Relaxed structures from a DFT study of CH2CH adsorbed on Rh(111) precovered with 4.0 CH per nm²

They can include metastable forms and reference structures, such as a clean host or a free molecule. Learned potentials proposed many of the starting structures, and made any amorphous part.

A slab (C6H7Rh64), relaxed in rev-vdW-DF2 with the first 32 atoms held:
77
Lattice="10.7803 0 0 -5.3901 9.336 0 0 0 22.5" pbc="T T F"
Rh 0 1.556 6
Rh 2.695 1.556 6
Rh 5.39 1.556 6
Rh 8.085 1.556 6
Rh -1.347 3.89 6
Rh 1.347 3.89 6
Rh 4.043 3.89 6
Rh 6.738 3.89 6
Rh -2.695 6.224 6
Rh 0 6.224 6
Rh 2.695 6.224 6
Rh 5.39 6.224 6
Rh -4.043 8.558 6
Rh -1.348 8.558 6
Rh 1.348 8.558 6
Rh 4.043 8.558 6
Rh 1.347 0.778 8.2
Rh 4.043 0.778 8.2
Rh 6.738 0.778 8.2
Rh 9.433 0.778 8.2
Rh 0 3.112 8.2
Rh 2.695 3.112 8.2
Rh 5.39 3.112 8.2
Rh 8.085 3.112 8.2
Rh -1.347 5.446 8.2
Rh 1.347 5.446 8.2
Rh 4.043 5.446 8.2
Rh 6.738 5.446 8.2
Rh -2.695 7.78 8.2
Rh 0 7.78 8.2
Rh 2.695 7.78 8.2
Rh 5.39 7.78 8.2
Rh -2.695 4.673 10.349
Rh 2.688 4.674 10.348
Rh -0.003 0.015 10.383
Rh 2.688 0.002 10.358
Rh 5.388 0.005 10.386
Rh 8.085 0.001 10.36
Rh 1.351 2.332 10.366
Rh 4.043 2.326 10.353
Rh 6.741 2.329 10.355
Rh 9.431 2.33 10.364
Rh -0.003 4.697 10.391
Rh 5.386 4.691 10.374
Rh -4.037 6.999 10.359
Rh -1.344 7.003 10.385
Rh 1.344 7.004 10.382
Rh 4.038 6.998 10.358
Rh -0.008 1.597 12.534
Rh 5.38 1.628 12.526
Rh 5.382 6.28 12.53
Rh 2.691 1.563 12.618
Rh 8.075 1.56 12.616
Rh -1.328 3.859 12.616
Rh 1.312 3.86 12.616
Rh 4.066 3.864 12.615
Rh 6.699 3.866 12.616
Rh -2.717 6.228 12.605
Rh -0.005 6.246 12.613
Rh 2.707 6.225 12.608
Rh -4.063 8.539 12.63
Rh 4.047 8.534 12.631
Rh -1.328 8.556 12.711
Rh 1.31 8.557 12.702
C 2.627 0.035 13.845
C 8.136 0.031 13.843
C 2.693 4.651 13.781
C 8.073 4.654 13.78
C -0.006 8.277 14.264
C -0.006 6.858 14.623
H 2.573 0.083 14.946
H 8.182 0.079 14.944
H 2.686 4.654 14.886
H 8.079 4.658 14.884
H -0.002 9.068 15.033
H -0.918 6.487 15.119
H 0.906 6.488 15.118

A slab (C6H7Rh64), relaxed in rev-vdW-DF2 with the first 32 atoms held:
77
Lattice="10.7803 0 0 -5.3901 9.336 0 0 0 22.5" pbc="T T F"
Rh 0 1.556 6
Rh 2.695 1.556 6
Rh 5.39 1.556 6
Rh 8.085 1.556 6
Rh -1.347 3.89 6
Rh 1.347 3.89 6
Rh 4.043 3.89 6
Rh 6.738 3.89 6
Rh -2.695 6.224 6
Rh 0 6.224 6
Rh 2.695 6.224 6
Rh 5.39 6.224 6
Rh -4.043 8.558 6
Rh -1.348 8.558 6
Rh 1.348 8.558 6
Rh 4.043 8.558 6
Rh 1.347 0.778 8.2
Rh 4.043 0.778 8.2
Rh 6.738 0.778 8.2
Rh 9.433 0.778 8.2
Rh 0 3.112 8.2
Rh 2.695 3.112 8.2
Rh 5.39 3.112 8.2
Rh 8.085 3.112 8.2
Rh -1.347 5.446 8.2
Rh 1.347 5.446 8.2
Rh 4.043 5.446 8.2
Rh 6.738 5.446 8.2
Rh -2.695 7.78 8.2
Rh 0 7.78 8.2
Rh 2.695 7.78 8.2
Rh 5.39 7.78 8.2
Rh 5.385 4.672 10.347
Rh 0.001 0.006 10.352
Rh 2.692 0.014 10.378
Rh 5.38 0.003 10.351
Rh 8.084 0.007 10.386
Rh 1.349 2.34 10.382
Rh 4.049 2.326 10.37
Rh 6.737 2.324 10.352
Rh 9.417 2.335 10.37
Rh -2.698 4.673 10.385
Rh -0.002 4.684 10.354
Rh 2.694 4.668 10.367
Rh -1.335 6.998 10.364
Rh 1.35 7.003 10.379
Rh 4.038 6.998 10.375
Rh 6.741 6.993 10.354
Rh 2.688 1.58 12.529
Rh 8.066 1.618 12.526
Rh -2.7 6.276 12.521
Rh -0.016 1.55 12.614
Rh 5.385 1.545 12.625
Rh -1.375 3.856 12.65
Rh 1.36 3.877 12.577
Rh 3.996 3.865 12.609
Rh 6.743 3.851 12.612
Rh -0.035 6.195 12.626
Rh 5.417 6.207 12.617
Rh 2.683 6.261 12.631
Rh -4.04 8.527 12.628
Rh -1.381 8.534 12.627
Rh 1.346 8.548 12.711
Rh 4.024 8.544 12.697
C 0.051 0.028 13.847
C 5.375 4.635 13.787
C 5.31 0.019 13.855
C 2.688 7.739 13.931
C -0.064 4.791 14.046
H 0.93 4.337 14.43
C -1.222 4.358 14.754
H 0.106 0.063 14.948
H 5.365 4.631 14.891
H 5.246 0.06 14.955
H -2.017 5.073 14.992
H 2.689 7.669 15.03
H -1.149 3.498 15.43

A slab (C6H7Rh64), relaxed in rev-vdW-DF2 with the first 32 atoms held:
77
Lattice="10.7803 0 0 -5.3901 9.336 0 0 0 22.5" pbc="T T F"
Rh 0 1.556 6
Rh 2.695 1.556 6
Rh 5.39 1.556 6
Rh 8.085 1.556 6
Rh -1.347 3.89 6
Rh 1.347 3.89 6
Rh 4.043 3.89 6
Rh 6.738 3.89 6
Rh -2.695 6.224 6
Rh 0 6.224 6
Rh 2.695 6.224 6
Rh 5.39 6.224 6
Rh -4.043 8.558 6
Rh -1.348 8.558 6
Rh 1.348 8.558 6
Rh 4.043 8.558 6
Rh 1.347 0.778 8.2
Rh 4.043 0.778 8.2
Rh 6.738 0.778 8.2
Rh 9.433 0.778 8.2
Rh 0 3.112 8.2
Rh 2.695 3.112 8.2
Rh 5.39 3.112 8.2
Rh 8.085 3.112 8.2
Rh -1.347 5.446 8.2
Rh 1.347 5.446 8.2
Rh 4.043 5.446 8.2
Rh 6.738 5.446 8.2
Rh -2.695 7.78 8.2
Rh 0 7.78 8.2
Rh 2.695 7.78 8.2
Rh 5.39 7.78 8.2
Rh -1.349 2.34 10.352
Rh 1.345 2.343 10.364
Rh 4.035 2.342 10.352
Rh 6.729 2.357 10.374
Rh -2.692 4.667 10.36
Rh 0.003 4.665 10.378
Rh 2.687 4.666 10.379
Rh 5.39 4.67 10.363
Rh -4.049 7.014 10.381
Rh -1.361 7.009 10.351
Rh 1.345 7.009 10.383
Rh 4.042 7.008 10.374
Rh -2.698 9.332 10.372
Rh 0 9.328 10.356
Rh 2.704 9.333 10.362
Rh 5.388 9.334 10.359
Rh 6.729 3.936 12.522
Rh -4.074 8.595 12.534
Rh 1.333 8.638 12.526
Rh 0.019 1.535 12.606
Rh 2.646 1.545 12.615
Rh 5.397 1.531 12.615
Rh 8.038 1.535 12.615
Rh -1.382 3.888 12.614
Rh 1.349 3.942 12.63
Rh 4.068 3.913 12.62
Rh -2.725 6.208 12.629
Rh 5.4 6.205 12.63
Rh 4.019 8.521 12.616
Rh -1.36 8.566 12.622
Rh -0.001 6.231 12.707
Rh 2.692 6.247 12.73
C 4.03 2.335 13.784
C 9.417 2.315 13.781
C -1.424 7.034 13.847
C 1.333 5.411 13.93
C 3.619 7.345 14.22
C 4.847 6.651 14.607
H 4.025 2.34 14.888
H 9.419 2.323 14.885
H -1.49 7.068 14.947
H 1.318 5.342 15.029
H 2.937 7.783 14.97
H 5.625 7.284 15.066
H 4.723 5.702 15.155

A slab (C6H7Rh64), relaxed in rev-vdW-DF2 with the first 32 atoms held:
77
Lattice="10.7803 0 0 -5.3901 9.336 0 0 0 22.5" pbc="T T F"
Rh 0 1.556 6
Rh 2.695 1.556 6
Rh 5.39 1.556 6
Rh 8.085 1.556 6
Rh -1.347 3.89 6
Rh 1.347 3.89 6
Rh 4.043 3.89 6
Rh 6.738 3.89 6
Rh -2.695 6.224 6
Rh 0 6.224 6
Rh 2.695 6.224 6
Rh 5.39 6.224 6
Rh -4.043 8.558 6
Rh -1.348 8.558 6
Rh 1.348 8.558 6
Rh 4.043 8.558 6
Rh 1.347 0.778 8.2
Rh 4.043 0.778 8.2
Rh 6.738 0.778 8.2
Rh 9.433 0.778 8.2
Rh 0 3.112 8.2
Rh 2.695 3.112 8.2
Rh 5.39 3.112 8.2
Rh 8.085 3.112 8.2
Rh -1.347 5.446 8.2
Rh 1.347 5.446 8.2
Rh 4.043 5.446 8.2
Rh 6.738 5.446 8.2
Rh -2.695 7.78 8.2
Rh 0 7.78 8.2
Rh 2.695 7.78 8.2
Rh 5.39 7.78 8.2
Rh -1.349 2.335 10.354
Rh 1.344 2.347 10.375
Rh 4.036 2.335 10.353
Rh 6.734 2.36 10.373
Rh -2.701 4.677 10.383
Rh -0.004 4.657 10.356
Rh 2.7 4.659 10.359
Rh 5.396 4.675 10.383
Rh -4.046 7.016 10.387
Rh -1.353 7.004 10.353
Rh 1.344 7.015 10.376
Rh 4.041 7.006 10.354
Rh -2.692 9.326 10.369
Rh -0.006 9.331 10.36
Rh 2.703 9.332 10.359
Rh 5.39 9.323 10.368
Rh 1.34 3.93 12.531
Rh 6.73 3.909 12.517
Rh 1.339 8.601 12.532
Rh 0.019 1.529 12.63
Rh 2.658 1.53 12.628
Rh 5.41 1.527 12.622
Rh 8.044 1.532 12.621
Rh -1.35 3.897 12.617
Rh 4.034 3.897 12.617
Rh 0.023 6.187 12.613
Rh 2.657 6.193 12.611
Rh -4.049 8.618 12.614
Rh -1.337 8.562 12.598
Rh 4.017 8.567 12.605
Rh -2.722 6.214 12.728
Rh 5.4 6.213 12.73
C 4.038 2.324 13.79
C 9.419 2.322 13.79
C -1.249 7.029 13.825
C 3.929 7.029 13.825
C 6.729 6.565 14.261
C -4.054 7.986 14.622
H 4.037 2.326 14.894
H 9.413 2.325 14.893
H -1.199 7.087 14.926
H 3.877 7.085 14.926
H 6.729 5.781 15.039
H -3.148 8.364 15.12
H 5.818 8.36 15.12

A slab (C6H7Rh64), relaxed in rev-vdW-DF2 with the first 32 atoms held:
77
Lattice="10.7803 0 0 -5.3901 9.336 0 0 0 22.5" pbc="T T F"
Rh 0 1.556 6
Rh 2.695 1.556 6
Rh 5.39 1.556 6
Rh 8.085 1.556 6
Rh -1.347 3.89 6
Rh 1.347 3.89 6
Rh 4.043 3.89 6
Rh 6.738 3.89 6
Rh -2.695 6.224 6
Rh 0 6.224 6
Rh 2.695 6.224 6
Rh 5.39 6.224 6
Rh -4.043 8.558 6
Rh -1.348 8.558 6
Rh 1.348 8.558 6
Rh 4.043 8.558 6
Rh 1.347 0.778 8.2
Rh 4.043 0.778 8.2
Rh 6.738 0.778 8.2
Rh 9.433 0.778 8.2
Rh 0 3.112 8.2
Rh 2.695 3.112 8.2
Rh 5.39 3.112 8.2
Rh 8.085 3.112 8.2
Rh -1.347 5.446 8.2
Rh 1.347 5.446 8.2
Rh 4.043 5.446 8.2
Rh 6.738 5.446 8.2
Rh -2.695 7.78 8.2
Rh 0 7.78 8.2
Rh 2.695 7.78 8.2
Rh 5.39 7.78 8.2
Rh 2.688 4.674 10.346
Rh -0.007 0.017 10.361
Rh 2.689 -0.001 10.354
Rh 5.385 0.01 10.373
Rh -1.333 2.323 10.364
Rh 1.341 2.338 10.384
Rh 4.035 2.325 10.353
Rh 6.725 2.348 10.385
Rh -2.691 4.682 10.365
Rh -0.005 4.679 10.354
Rh 5.376 4.679 10.37
Rh -4.032 7.003 10.374
Rh -1.356 6.997 10.367
Rh 1.358 6.988 10.376
Rh 4.046 6.99 10.396
Rh 2.689 9.333 10.353
Rh -0.014 1.565 12.511
Rh 5.372 1.584 12.526
Rh 2.693 1.567 12.614
Rh 8.069 1.591 12.617
Rh -1.371 3.858 12.612
Rh 4.048 3.853 12.601
Rh 6.732 3.851 12.583
Rh -2.723 6.203 12.628
Rh 2.702 6.237 12.611
Rh -0.044 6.268 12.622
Rh -1.333 8.537 12.617
Rh 1.301 8.539 12.621
Rh -4.088 8.574 12.598
Rh 4.046 8.553 12.623
Rh 1.332 3.888 12.705
Rh 5.374 6.264 12.654
C 8.061 0.008 13.792
C -0.111 4.705 13.833
C 2.777 4.69 13.823
C -2.711 9.328 13.789
C 6.833 5.552 14.062
H 6.932 4.465 14.437
C 5.87 6.332 14.76
H 8.061 0.01 14.896
H 2.814 4.745 14.925
H -0.148 4.751 14.934
H -2.721 9.33 14.893
H 6.092 7.37 15.024
H 5.151 5.831 15.419
